Relaxed structures: amorphous SiO2/HfO2 with an oxide layer of 75% Sc and 25% Te

Each slab has the added oxide between SiO2 below and HfO2 above. Learned potentials melted, quenched and relaxed it. DFT then relaxed only its middle, for up to 12 steps.

A slab (Hf24O109Sc6Si24Te2), relaxed in r2SCAN:
165
Lattice="10.5 0 0 0 10.5 0 0 0 29" pbc="T T F"
O 2.104 0.169 5.428
O 1.002 2.716 5.366
O 2.278 7.878 5.388
O 9.487 4.816 5.483
O 1.642 5.239 5.495
O 3.65 2.209 5.631
O 10.461 9.365 5.69
Si 0.465 4.179 5.908
Si 2.14 1.703 5.981
Si 1.547 9.244 5.97
O 7.857 9.764 6.037
O 6.905 5.936 6.131
O 4.192 6.049 6.073
Si 2.596 6.413 6.093
O 9.032 7.354 6.074
O 5.622 3.816 6.23
Si 8.516 5.862 6.344
O 6.033 1.217 6.403
Si 9.152 8.893 6.502
Si 4.952 2.414 6.579
Si 5.515 5.344 6.746
Si 6.982 0.121 7.105
O 0.287 3.91 7.498
O 2.01 1.713 7.617
O 2.138 6.531 7.647
O 1.738 9.137 7.573
O 8.753 5.523 7.908
O 6.092 9.52 7.935
O 8.085 0.843 8.088
O 4.447 2.524 8.129
O 9.304 9.105 8.137
O 5.449 5.414 8.382
O 3.814 0.083 8.496
Si 2.284 7.912 8.47
Si 9.769 4.477 8.598
Si 3.244 1.565 8.659
O 3.886 8.082 8.719
Si 4.805 9.402 8.906
O 8.799 3.199 9
Si 8.925 10.36 9.099
O 10.076 0.718 9.868
O 0.024 4.997 9.927
O 2.666 2.13 10.015
Si 5.564 5.035 9.965
O 1.662 8.047 9.975
O 6.533 1.631 10.108
Si 7.649 2.867 10.115
O 6.964 4.304 10.297
O 7.936 9.874 10.282
O 5.329 9.727 10.412
O 4.537 3.895 10.541
Si 6.622 0.141 10.858
O 5.403 6.32 10.892
Si 3.186 3.235 11.054
Si 9.902 1.581 11.257
Si 0.607 4.417 11.334
O 2.244 4.516 11.347
O 8.496 2.383 11.401
O 0.481 2.786 11.393
Si 1.997 8.549 11.495
O 2.432 10.167 11.542
O 3.373 2.221 12.345
O 3.125 7.688 12.273
O 6.681 0.176 12.459
O 0.708 8.393 12.464
O 10.017 0.672 12.557
O 0.004 5.177 12.592
Sc 4.625 6.515 12.623
Si 2.9 0.672 12.722
O 4.181 0.093 13.548
O 5.904 7.685 13.734
O 4.623 4.787 13.808
O 1.844 0.78 13.976
Sc 6.007 9.8 14.026
Te 5.131 3.03 14.132
Sc 10.325 1.427 14.254
O 8.995 3.13 14.414
Sc 9.815 5.048 14.376
O 8.119 6.093 14.42
Hf 1.008 8.363 14.387
O 1.006 3.366 14.845
Si 6.99 7.121 14.853
O 7.688 8.678 15.045
O 10.27 9.793 15.051
O 2.629 8.961 15.18
O 8.244 0.722 15.33
O 3.785 2.406 15.27
O 0.317 6.793 15.429
Hf 3.332 0.304 15.536
O 6.267 3.214 15.707
Si 8.749 9.731 15.695
O 5.245 10.421 15.918
O 6.151 6.63 16.131
Hf 8.322 2.805 16.197
Te 1.046 3.305 16.693
O 9.979 4.446 16.718
O 10.168 1.77 16.789
O 9.154 9.21 17.185
O 2.217 0.738 17.261
O 1.893 5.299 17.426
O 7.544 4.395 17.457
Hf 0.463 6.684 17.485
O 7.276 1.651 17.645
O 4.216 8.501 17.625
O 1.306 8.464 17.693
Hf 5.788 3.301 17.794
O 6.741 8.603 17.849
Sc 0.413 10.295 17.814
Hf 5.495 6.971 17.978
Sc 5.523 10.255 18.01
O 4.635 4.885 18.073
O 4.591 1.782 18.162
O 9.315 6.725 18.658
Hf 2.881 8.523 19.141
Hf 8.212 8.659 19.094
Hf 2.932 1.323 19.174
Hf 8.326 4.937 19.185
Hf 2.909 5.173 19.195
Hf 8.354 1.55 19.316
O 9.403 3.262 19.314
O 9.47 10.395 19.284
O 2.18 3.247 19.521
O 4.047 6.861 19.513
O 4.089 10.174 19.495
O 1.504 6.691 19.581
O 6.889 6.661 19.556
O 1.544 10.303 19.607
O 6.738 3.335 19.656
O 6.929 10.332 19.658
O 2.741 1.521 21.294
O 7.988 1.517 21.282
O 2.744 5.019 21.301
O 7.991 5.024 21.285
O 2.741 8.514 21.294
O 7.989 8.516 21.289
O 0.217 1.52 21.484
O 5.461 1.51 21.483
O 0.218 5.016 21.488
O 5.466 5.013 21.491
O 0.216 8.518 21.482
O 5.465 8.511 21.489
Hf 1.335 3.268 21.783
Hf 6.577 3.262 21.766
Hf 1.335 6.767 21.779
Hf 6.583 6.763 21.777
Hf 1.332 10.267 21.774
Hf 6.579 10.263 21.772
Hf 3.997 1.509 22.879
Hf 9.244 1.517 22.868
Hf 4 5.01 22.884
Hf 9.245 5.016 22.871
Hf 3.997 8.509 22.88
Hf 9.247 8.517 22.871
O 7.952 3.269 23.234
O 2.705 10.266 23.246
O 7.953 10.273 23.24
O 2.705 3.262 23.258
O 5.149 3.257 23.302
O 10.393 3.266 23.304
O 2.705 6.769 23.256
O 5.149 6.759 23.307
O 7.954 6.768 23.25
O 10.394 6.769 23.298
O 5.148 10.259 23.304
O 10.394 10.267 23.297

A slab (Hf24O109Sc6Si24Te2), relaxed in r2SCAN:
165
Lattice="10.5 0 0 0 10.5 0 0 0 29" pbc="T T F"
O 3.56 4.599 5.237
O 1.228 3.155 5.439
O 6.222 5.467 5.491
O 5.62 2.829 5.563
O 1.014 5.761 5.589
O 0.452 0.403 5.834
O 6.392 0.08 5.948
Si 5.069 4.354 5.883
Si 2.032 4.522 5.888
O 8.871 6.285 5.904
O 6.923 8.059 6.012
O 0.21 8.219 6.094
Si 7.275 6.494 6.246
Si 0.953 1.858 6.4
Si 10.4 6.647 6.391
Si 6.131 1.59 6.515
Si 7.186 9.444 6.827
Si 10.399 9.663 6.767
O 8.786 9.761 6.937
O 2.431 1.623 7.01
O 7.603 1.926 7.074
O 10.278 2.245 7.455
O 4.848 4.446 7.49
O 2.263 4.556 7.5
O 5.017 1.381 7.668
O 8.531 4.134 7.83
O 7.056 6.276 7.837
Si 8.781 2.547 7.962
O 0.083 6.417 8.001
Si 3.51 1.493 8.202
O 0.661 9.747 8.212
O 6.623 9.384 8.362
Si 3.548 4.322 8.459
Si 7.683 5.137 8.768
O 3.064 0.186 9.011
O 3.448 2.837 9.107
O 8.931 8.242 9.151
Si 9.822 6.893 9.359
Si 1.552 10.279 9.424
O 8.301 2.253 9.517
O 6.616 4.263 9.611
O 3.537 5.381 9.648
Si 7.614 9.039 9.685
O 0.686 1.094 9.833
O 8.744 5.776 9.826
Si 6.955 2.82 10.313
O 5.676 1.9 10.529
O 0.441 7.071 10.472
O 1.83 9.221 10.604
O 8.206 10.317 10.576
O 6.908 8.101 10.844
Si 3.095 5.319 11.214
O 1.558 4.745 11.348
Si 0.685 1.543 11.385
Si 1.546 7.836 11.365
O 2.886 6.911 11.594
O 2.156 1.973 11.697
Sc 4.059 2.285 11.71
O 10.296 2.844 11.873
O 7.364 3.228 11.863
O 4.046 4.33 12.041
O 10.486 0.24 12.087
Si 8.908 10.445 12.059
Si 7.029 8.467 12.437
Si 0.733 4.002 12.511
O 6.084 9.749 12.631
O 0.876 8.039 12.824
O 8.548 9.032 12.766
O 3.974 0.766 13.002
O 8.419 1.16 13.074
O 10.156 5.206 13.122
Si 7.408 2.425 13.24
O 6.815 7.283 13.54
Si 5.237 0.144 13.688
O 1.58 3.69 13.836
O 6.135 1.624 13.941
Sc 8.143 5.771 14.132
Te 0.887 6.461 14.079
O 7.649 3.604 14.366
O 9.731 7.2 14.638
O 5.137 9.709 15.004
Sc 2.818 4.122 15.381
Te 9.764 1.805 15.537
O 4.174 2.754 15.582
O 0.099 0.11 15.667
Sc 6.121 8.036 15.675
Sc 6.005 2.802 15.805
O 0.837 5.448 15.802
O 4.081 5.598 15.776
O 7.526 6.175 15.864
Sc 9.558 8.713 15.976
O 8.021 1.444 16.133
O 7.711 9.133 16.071
O 10.245 2.102 17.359
O 6.127 4.213 17.409
O 5.819 1.54 17.536
O 2.421 4.282 17.487
O 9.739 7.288 17.488
O 5.826 6.927 17.57
O 5.703 9.493 17.556
O 2.441 9.576 17.587
Hf 7.449 0.091 17.707
O 2.498 1.575 17.709
O 9.367 4.584 17.66
Hf 4.139 5.59 17.734
O 2.455 6.822 17.72
Hf 0.716 5.604 17.826
Hf 7.63 5.578 17.832
O 9.465 9.921 17.807
Hf 0.846 0.31 18.013
Hf 4.105 0.266 17.999
Hf 5.994 2.929 19.119
Hf 2.472 2.997 19.128
Hf 9.456 3.079 19.142
O 4.266 4.057 19.207
Hf 2.429 8.173 19.178
Hf 5.842 8.176 19.188
Hf 9.46 8.316 19.214
O 7.813 1.544 19.305
O 0.727 4.115 19.34
O 7.578 9.302 19.305
O 7.658 4.088 19.428
O 7.737 6.805 19.495
O 0.742 9.364 19.467
O 4.141 9.368 19.483
O 4.251 1.533 19.61
O 0.668 1.564 19.618
O 0.65 6.827 19.607
O 4.219 6.803 19.604
O 2.454 2.68 21.262
O 5.957 2.684 21.259
O 9.448 2.687 21.263
O 2.47 7.929 21.255
O 5.964 7.933 21.255
O 9.456 7.934 21.262
O 5.963 0.157 21.45
O 2.459 0.154 21.451
O 9.461 0.156 21.453
O 2.462 5.402 21.454
O 5.963 5.405 21.457
O 9.462 5.408 21.465
Hf 0.71 1.27 21.744
Hf 4.211 1.271 21.739
Hf 7.711 1.276 21.742
Hf 0.715 6.518 21.744
Hf 4.214 6.521 21.741
Hf 7.711 6.524 21.747
Hf 2.46 3.934 22.847
Hf 5.959 3.934 22.847
Hf 2.465 9.182 22.84
Hf 5.963 9.185 22.839
Hf 9.462 9.187 22.845
Hf 9.458 3.935 22.852
O 0.704 2.638 23.218
O 4.209 2.64 23.214
O 7.703 2.642 23.22
O 0.719 7.888 23.211
O 4.218 7.891 23.213
O 7.708 7.893 23.219
O 0.714 5.08 23.277
O 4.208 5.084 23.273
O 7.709 5.085 23.277
O 0.712 10.329 23.27
O 4.212 10.333 23.265
O 7.714 10.336 23.267

A slab (Hf24O109Sc6Si24Te2), relaxed in r2SCAN:
165
Lattice="10.5 0 0 0 10.5 0 0 0 29" pbc="T T F"
O 8.038 7.598 5.21
O 9.515 9.741 5.233
O 1.297 8.131 5.296
O 1.614 5.299 5.413
O 1.598 0.231 5.46
O 8.597 4.931 5.596
O 2.584 2.646 5.71
O 6.602 9.758 5.689
Si 8.099 9.102 5.84
Si 0.568 9.525 5.793
Si 1.216 6.733 6.137
O 4.185 0.449 6.171
O 0.085 3.268 6.208
Si 1.607 3.85 6.218
Si 8.619 6.443 6.174
Si 2.69 1.112 6.293
O 10.165 6.702 6.576
Si 9.147 3.828 6.672
O 7.977 2.748 6.838
Si 5.559 10.349 6.829
O 0.426 9.484 7.42
O 7.773 6.522 7.547
O 2.138 6.81 7.472
O 8.351 9.051 7.452
O 6.371 1.012 7.576
O 2.039 4.202 7.736
O 2.243 1.185 7.862
O 9.152 0.88 8.038
Si 7.746 1.691 8.033
O 5.19 9.317 8.061
O 9.245 4.48 8.18
Si 9.56 9.828 8.208
Si 2.451 5.575 8.484
Si 8.066 5.465 8.728
O 4.051 5.562 8.73
O 6.657 4.666 8.807
Si 2.121 0.761 9.428
O 2.888 9.825 9.391
Si 5.24 4.835 9.545
Si 4.461 9.571 9.45
O 7.257 2.048 9.63
O 9.398 9.167 9.662
O 4.914 3.277 9.818
O 5.222 0.421 9.881
O 1.662 5.668 9.855
O 0.719 0.419 10.13
O 8.629 5.929 10.205
Si 5.693 1.913 10.269
O 4.551 8.239 10.333
O 2.875 1.742 10.511
O 7.052 8.114 10.595
O 5.565 5.822 10.817
Si 8.404 8.919 10.899
Si 5.683 7.42 11.122
O 1.854 7.87 11.314
Si 1.732 6.263 11.364
O 8.026 10.374 11.534
Si 9.253 6.314 11.68
O 5.175 1.808 11.838
O 9.324 7.962 11.826
Sc 1.215 9.639 11.775
Te 9.197 1.364 11.904
Si 3.575 1.396 11.967
O 0.259 5.807 11.951
O 2.946 5.695 12.226
O 3.239 10.297 12.205
O 5.381 7.606 12.682
O 10.375 0.319 12.834
O 8.332 5.78 12.899
O 2.854 2.19 13.154
O 6.096 4.109 13.164
O 8.111 1.971 13.328
Hf 3.601 8.526 13.424
Sc 4.466 5.409 13.462
O 1.61 8.704 13.743
Te 6.869 3.036 14.421
Si 8.479 6.091 14.527
Si 2.682 2.952 14.594
O 1.123 3.5 14.601
O 5.607 1.731 14.652
O 3.713 4.157 14.693
O 3.953 6.968 14.666
O 9.363 7.434 14.679
O 4.242 9.507 14.909
O 9.395 4.844 15.146
O 7.041 6.231 15.233
Hf 0.706 7.7 15.177
Sc 5.645 7.764 15.644
Si 0.398 4.455 15.681
O 1.22 5.88 15.846
O 2.882 1.957 15.868
Sc 4.734 0.583 16.017
O 6.512 9.488 16.083
O 0.791 8.609 16.801
O 0.573 3.784 17.156
O 5.731 7.316 17.538
O 5.914 1.001 17.635
O 3.419 0.417 17.736
O 0.862 0.647 17.824
O 5.964 4.062 17.75
O 3.066 7.677 17.84
O 8.37 7.721 17.811
O 8.466 0.718 17.855
Hf 2.073 2.314 17.905
O 3.148 4.119 17.859
O 8.463 4.119 17.851
Sc 2.166 5.858 17.91
Hf 7.299 9.492 17.891
Sc 7.135 5.828 18.095
Hf 1.985 9.439 18.177
Hf 7.21 2.492 18.286
O 0.437 6.019 18.889
Hf 9.889 4.202 19.214
O 5.791 9.37 19.231
Hf 4.698 0.648 19.35
Hf 9.918 0.684 19.289
Hf 4.624 4.164 19.294
Hf 4.593 7.572 19.257
Hf 9.682 7.651 19.325
O 0.572 2.546 19.377
O 0.522 9.247 19.498
O 3.271 2.264 19.639
O 5.776 5.877 19.588
O 5.83 2.411 19.741
O 3.257 5.894 19.729
O 8.583 2.405 19.803
O 8.542 5.906 19.781
O 3.311 9.408 19.806
O 8.533 9.446 19.764
O 4.439 0.643 21.421
O 9.689 0.643 21.425
O 4.436 4.143 21.423
O 9.688 4.143 21.427
O 4.439 7.643 21.42
O 9.691 7.642 21.425
O 1.91 0.643 21.614
O 7.161 0.643 21.618
O 1.909 4.144 21.618
O 7.159 4.141 21.617
O 1.91 7.644 21.617
O 7.163 7.642 21.616
Hf 3.025 2.394 21.904
Hf 8.276 2.393 21.91
Hf 3.024 5.894 21.904
Hf 8.275 5.891 21.908
Hf 3.026 9.393 21.902
Hf 8.277 9.393 21.907
Hf 0.442 0.641 23.008
Hf 5.689 0.641 23.007
Hf 0.439 4.142 23.011
Hf 5.688 4.14 23.008
Hf 0.44 7.643 23.01
Hf 5.689 7.642 23.004
O 1.587 2.391 23.431
O 4.394 2.395 23.379
O 6.836 2.392 23.434
O 9.645 2.395 23.385
O 1.586 5.893 23.432
O 4.393 5.897 23.378
O 6.834 5.891 23.43
O 9.643 5.894 23.384
O 1.587 9.393 23.43
O 4.394 9.396 23.377
O 6.836 9.391 23.43
O 9.645 9.395 23.383

A slab (Hf24O109Sc6Si24Te2), relaxed in r2SCAN:
165
Lattice="10.5 0 0 0 10.5 0 0 0 29" pbc="T T F"
O 6.117 7.909 5.249
O 3.55 8.438 5.187
O 8.722 7.001 5.42
O 0.806 8.001 5.381
O 2.307 5.9 5.628
O 5.354 0.035 5.846
Si 2.321 7.546 5.809
O 6.654 5.325 5.889
Si 4.986 8.916 5.874
Si 7.18 6.887 5.979
O 6.625 2.439 6.251
Si 10.06 7.42 6.285
O 7.717 10.283 6.715
Si 6.469 0.862 6.771
O 0.992 3.598 6.822
Si 6.401 3.985 6.832
Si 1.484 5.181 6.877
O 0.138 6.085 7.046
O 9.618 8.591 7.337
O 4.889 4.062 7.401
O 2.421 7.739 7.424
O 7.299 7.582 7.465
O 4.834 8.659 7.48
Si 8.091 9.01 7.702
O 7.447 4.266 8.031
O 2.571 5.163 8.102
Si 1.266 2.675 8.157
O 0.709 1.144 8.269
O 2.889 2.609 8.348
Si 3.432 8.661 8.274
O 2.777 10.134 8.267
O 6.251 1.048 8.396
Si 3.678 4.028 8.468
O 7.644 9.518 9.2
Si 1.675 0.227 9.292
O 0.393 3.492 9.328
Si 7.597 5.152 9.356
O 8.801 6.258 9.452
O 3.91 7.548 9.516
O 6.25 6.008 9.627
Si 6.666 0.238 9.752
O 4.135 4.67 9.881
O 0.74 9.648 9.984
Si 4.708 6.222 10.094
O 8.205 3.97 10.32
O 5.224 10.341 10.389
O 2.636 0.728 10.504
Si 9.806 3.652 10.544
O 7.452 1.116 10.869
Si 9.362 6.487 10.957
O 10.446 7.647 11.096
Si 3.916 0.096 11.349
O 9.844 2.256 11.335
O 10.189 5.075 11.351
Si 0.15 9.231 11.44
O 4.764 6.26 11.731
O 9.352 10.15 11.661
Si 8.748 1.143 11.886
O 8.138 6.924 11.919
O 3.677 9.195 12.094
O 4.149 1.334 12.361
O 2.537 5.226 12.568
O 1.018 9.247 12.787
Si 4.157 5.276 12.878
O 4.632 3.749 13.107
Te 1.057 6.142 13.347
O 8.521 1.522 13.423
Si 3.958 2.336 13.58
Te 7.848 7.522 13.81
Sc 4.141 8.311 13.773
O 2.41 2.652 14.055
O 4.488 6.121 14.198
O 9.148 6.228 14.224
O 8.999 8.956 14.196
O 5.491 9.609 14.266
O 0.662 4.644 14.432
O 2.138 7.174 14.588
Sc 1.113 9.199 14.727
O 4.637 1.626 14.868
O 3.068 9.848 14.967
Si 4.574 0.022 15.239
Si 1.612 3.501 15.178
Sc 8.95 2.006 15.282
O 8.364 3.803 15.738
O 0.133 0.174 15.775
O 7.711 7.484 16.047
O 0.517 2.722 16.095
Sc 8.907 5.562 16.139
Sc 3.612 6.095 16.085
O 2.508 4.303 16.248
O 4.777 7.705 16.2
Sc 8.867 9.338 16.247
O 7.87 0.614 16.323
O 0.158 8.052 16.278
O 5.013 10.424 16.78
Hf 1.014 0.577 17.532
Hf 6.168 7.425 17.49
O 4.978 5.564 17.628
O 10.353 5.574 17.676
O 2.459 6.359 17.796
Hf 6.453 0.746 17.854
O 2.382 2.115 17.898
O 5.131 2.424 17.913
O 7.574 5.692 17.89
O 2.177 9.381 17.907
O 7.581 2.531 18.05
Hf 0.941 7.668 18.037
O 7.245 9.192 18
Hf 1.001 3.791 18.136
O 10.014 9.784 18.232
Hf 6.197 4.063 18.374
O 10.426 1.975 18.499
O 4.781 7.735 19.124
O 4.886 0.406 19.423
Hf 3.717 2.204 19.396
Hf 8.927 5.801 19.449
Hf 3.664 5.958 19.402
O 10.007 7.525 19.458
Hf 8.606 9.135 19.519
Hf 3.529 9.388 19.483
Hf 8.824 2.452 19.55
O 2.278 4.143 19.676
O 10.062 4.106 19.657
O 7.803 0.576 19.85
O 4.79 4.154 19.779
O 2.341 0.572 19.989
O 7.529 4.134 19.992
O 7.544 7.444 19.971
O 2.308 7.601 19.977
O 3.47 2.331 21.597
O 8.719 2.329 21.596
O 3.471 5.82 21.596
O 8.719 5.825 21.595
O 3.473 9.321 21.591
O 8.725 9.323 21.595
O 0.94 2.324 21.786
O 6.19 2.325 21.79
O 0.941 5.823 21.787
O 6.192 5.823 21.792
O 0.945 9.324 21.794
O 6.196 9.322 21.784
Hf 2.057 0.575 22.076
Hf 7.308 0.575 22.072
Hf 2.06 4.074 22.078
Hf 7.309 4.074 22.078
Hf 2.06 7.572 22.073
Hf 7.312 7.573 22.077
Hf 4.722 2.324 23.182
Hf 9.971 2.324 23.18
Hf 4.722 5.822 23.183
Hf 9.973 5.823 23.181
Hf 4.725 9.321 23.175
Hf 9.972 9.323 23.183
O 3.425 0.576 23.547
O 8.673 0.577 23.548
O 3.429 7.574 23.546
O 0.616 0.575 23.605
O 5.867 0.571 23.597
O 0.62 4.071 23.604
O 3.427 4.081 23.556
O 5.871 4.07 23.607
O 8.677 4.081 23.553
O 0.622 7.571 23.603
O 5.872 7.575 23.604
O 8.679 7.576 23.553

A slab (Hf24O109Sc6Si24Te2), relaxed in r2SCAN:
165
Lattice="10.5 0 0 0 10.5 0 0 0 29" pbc="T T F"
O 10.174 3.996 5.216
O 0.719 6.55 5.284
O 10.313 9.225 5.377
O 7.575 3.194 5.518
O 9.475 1.37 5.608
O 2.319 4.42 5.595
O 6.128 1.006 5.694
Si 0.816 5 5.849
Si 9.132 2.937 5.925
O 4.923 3.544 5.869
Si 0.765 8.012 5.988
O 2.261 8.677 6.048
O 4.152 6.164 6.137
Si 6.217 2.586 6.195
Si 10.264 0.127 6.261
O 5.412 8.695 6.271
O 3.888 0.28 6.448
Si 3.755 4.588 6.368
O 1.303 0.606 6.477
Si 5.433 10.312 6.589
Si 2.505 10.096 6.85
Si 4.936 7.294 7.013
O 0.504 5.069 7.447
O 9.269 3.171 7.529
O 6.242 6.45 7.461
O 0.287 7.834 7.532
O 9.679 10.195 7.724
O 6.409 2.52 7.821
O 3.454 4.271 7.931
O 8.171 8.088 7.882
O 6.099 10.469 8.071
Si 9.75 4.507 8.314
O 4.032 7.667 8.318
Si 9.619 8.668 8.282
O 8.523 5.543 8.44
O 2.544 9.824 8.442
Si 7.463 6.754 8.453
Si 6.594 1.3 8.882
Si 2.843 8.247 9.216
Si 2.886 5.021 9.309
O 2.202 6.601 9.368
O 8.05 0.981 9.552
O 1.894 3.834 9.827
O 9.959 4.034 9.847
O 9.792 9.233 9.834
O 5.419 1.533 9.896
O 6.848 6.969 9.938
Si 9.391 0.351 10.222
O 0.091 1.479 10.224
O 4.137 5.102 10.341
Si 0.602 3.084 10.515
O 3.041 8.824 10.709
O 3.331 1.537 11.433
Si 4.928 1.71 11.411
Si 6.462 7.098 11.513
O 5.489 3.196 11.779
Si 4.716 4.605 11.799
O 5.264 8.223 11.84
O 8.9 10.455 11.789
O 0.899 3.172 12.093
O 5.897 5.716 12.139
O 5.771 0.618 12.248
Si 3.645 8.408 12.189
O 7.654 7.846 12.278
O 2.783 7.162 12.646
Sc 6.946 9.706 12.736
Sc 2.045 1.643 12.857
O 3.531 4.451 12.857
Sc 1.814 5.474 12.877
Te 9.99 9.221 12.944
O 0.764 0.026 13.137
O 10.373 5.861 13.167
O 3.654 9.527 13.399
O 3.934 1.525 13.999
O 8.585 9.532 14.185
Si 4.49 0.019 14.42
O 6.017 9.897 14.572
O 7.985 5.277 14.816
O 1.452 2.133 14.878
O 1.69 5.345 14.896
Hf 10.008 5.534 15
Te 6.248 5.512 15.345
Sc 3.218 2.159 15.773
Si 0.205 2.132 15.924
O 10.035 3.615 15.93
O 9.916 7.25 15.941
Sc 7.4 9.034 15.916
O 4.104 0.263 16.011
O 9.859 0.778 15.995
O 6.415 7.285 16.024
O 3.719 6.746 16.099
O 3.638 4.103 16.244
Si 2.696 5.486 16.163
O 6.357 4.87 17.123
O 1.588 5.564 17.385
O 0.875 2.082 17.477
O 6.067 9.306 17.52
O 8.622 9.108 17.638
O 3.473 2.049 17.836
O 5.964 2.02 17.783
Hf 4.7 7.502 17.758
O 0.692 9.16 17.812
O 9.052 5.591 17.927
Hf 10.031 7.463 17.943
O 3.503 9.094 17.917
Hf 9.994 0.334 18.046
O 8.82 2.099 18.045
Hf 4.738 0.333 18.115
Hf 4.803 3.737 18.143
Sc 9.984 3.794 18.169
O 4.089 5.634 18.348
O 6.303 7.225 19.067
Hf 7.346 2.082 19.347
Hf 7.544 5.563 19.306
Hf 2.083 9.075 19.35
Hf 7.338 9.08 19.318
Hf 2.081 2.129 19.359
O 1.04 3.892 19.441
Hf 2.314 5.623 19.357
O 0.995 7.213 19.373
O 0.936 0.458 19.523
O 6.281 3.927 19.512
O 6.194 0.274 19.6
O 8.727 0.203 19.741
O 8.748 7.432 19.739
O 3.475 0.36 19.782
O 3.536 3.709 19.805
O 8.746 3.865 19.842
O 3.479 7.456 19.806
O 2.343 2.1 21.449
O 7.594 2.102 21.454
O 2.334 5.586 21.452
O 7.584 5.586 21.454
O 2.341 9.09 21.451
O 7.593 9.09 21.452
O 4.868 2.095 21.647
O 10.117 2.092 21.644
O 10.111 5.588 21.648
O 4.864 9.091 21.648
O 10.118 9.087 21.64
O 4.86 5.594 21.653
Hf 3.753 0.345 21.936
Hf 9.004 0.339 21.934
Hf 3.747 3.843 21.939
Hf 8.994 3.839 21.94
Hf 3.747 7.341 21.939
Hf 8.999 7.337 21.936
Hf 1.085 2.091 23.032
Hf 6.336 2.094 23.036
Hf 1.08 5.587 23.036
Hf 6.331 5.592 23.04
Hf 1.084 9.087 23.032
Hf 6.334 9.091 23.034
O 2.375 0.343 23.4
O 7.627 0.344 23.401
O 2.371 3.84 23.41
O 7.621 3.843 23.415
O 2.372 7.339 23.407
O 7.624 7.339 23.405
O 5.187 0.343 23.462
O 10.436 0.337 23.459
O 5.18 3.843 23.468
O 10.43 3.838 23.466
O 5.183 7.346 23.469
O 10.432 7.34 23.464
